Relaxed surfaces of Ti2WPd (Fm-3m)

Miller indices refer to the conventional cell with roughly a = 6.3 Å. A slab's termination, or an adsorbate's site, needn't be the most stable one. Unless it was free, the lattice is the bulk crystal's, which may come from another functional.

A (100) slab (6 Pd, 12 Ti and 6 W atoms), relaxed in r2SCAN:
24
Lattice="6.2794 0 0 0 6.2794 0 0 0 24.1591" pbc="T T F"
Pd 3.14 0 7.53
W 0 0 7.662
Ti 1.492 1.533 8.941
Ti 4.788 1.533 8.941
Ti 1.492 4.747 8.941
Ti 4.788 4.747 8.941
W 3.14 0 10.488
W 0 3.14 10.487
Pd 3.14 3.14 10.45
Pd 0 0 10.567
Ti 1.605 1.57 12.08
Ti 4.674 1.57 12.08
Ti 1.605 4.71 12.08
Ti 4.674 4.71 12.08
Pd 0 3.14 13.592
W 0 0 13.672
Pd 3.14 0 13.709
W 3.14 3.14 13.671
Ti 1.492 1.607 15.218
Ti 4.788 1.607 15.218
Ti 1.492 4.672 15.218
Ti 4.788 4.672 15.218
W 0 3.14 16.497
Pd 3.14 3.14 16.63

A (100) slab with F added as an adsorbate (1 F, 6 Pd, 12 Ti and 6 W atoms), relaxed in r2SCAN with the first 14 atoms held:
25
Lattice="6.2794 0 0 0 6.2794 0 0 0 24.1591" pbc="T T F"
Pd 3.14 0 6.28
W 0 0 6.412
Ti 1.492 1.533 7.691
Ti 4.788 1.533 7.691
Ti 1.492 4.747 7.691
Ti 4.788 4.747 7.691
W 3.14 0 9.238
W 0 3.14 9.237
Pd 3.14 3.14 9.2
Pd 0 0 9.317
Ti 1.605 1.57 10.83
Ti 4.674 1.57 10.83
Ti 1.605 4.71 10.83
Ti 4.674 4.71 10.83
Pd 3.132 0 12.398
W 6.261 0 12.406
Pd 0.023 3.14 12.356
W 3.114 3.14 12.43
Ti 4.738 1.619 13.914
Ti 4.737 4.66 13.914
Ti 1.419 1.496 14.115
Ti 1.419 4.783 14.114
W 6.196 3.14 15.253
Pd 3.134 3.14 15.368
F 1.83 6.279 15.365

A (100) slab with F added as an adsorbate (1 F, 6 Pd, 12 Ti and 6 W atoms), relaxed in r2SCAN with the first 14 atoms held:
25
Lattice="6.2794 0 0 0 6.2794 0 0 0 24.1591" pbc="T T F"
Pd 3.14 0 6.28
W 0 0 6.412
Ti 1.492 1.533 7.691
Ti 4.788 1.533 7.691
Ti 1.492 4.747 7.691
Ti 4.788 4.747 7.691
W 3.14 0 9.238
W 0 3.14 9.237
Pd 3.14 3.14 9.2
Pd 0 0 9.317
Ti 1.605 1.57 10.83
Ti 4.674 1.57 10.83
Ti 1.605 4.71 10.83
Ti 4.674 4.71 10.83
Pd 3.14 0 12.273
W 0 0 12.442
Pd 0 3.14 12.383
W 3.14 3.14 12.446
Ti 1.524 1.574 14.02
Ti 4.756 1.574 14.02
Ti 1.524 4.706 14.02
Ti 4.756 4.706 14.02
F 3.14 0 14.897
W 0 3.14 15.276
Pd 3.14 3.14 15.427
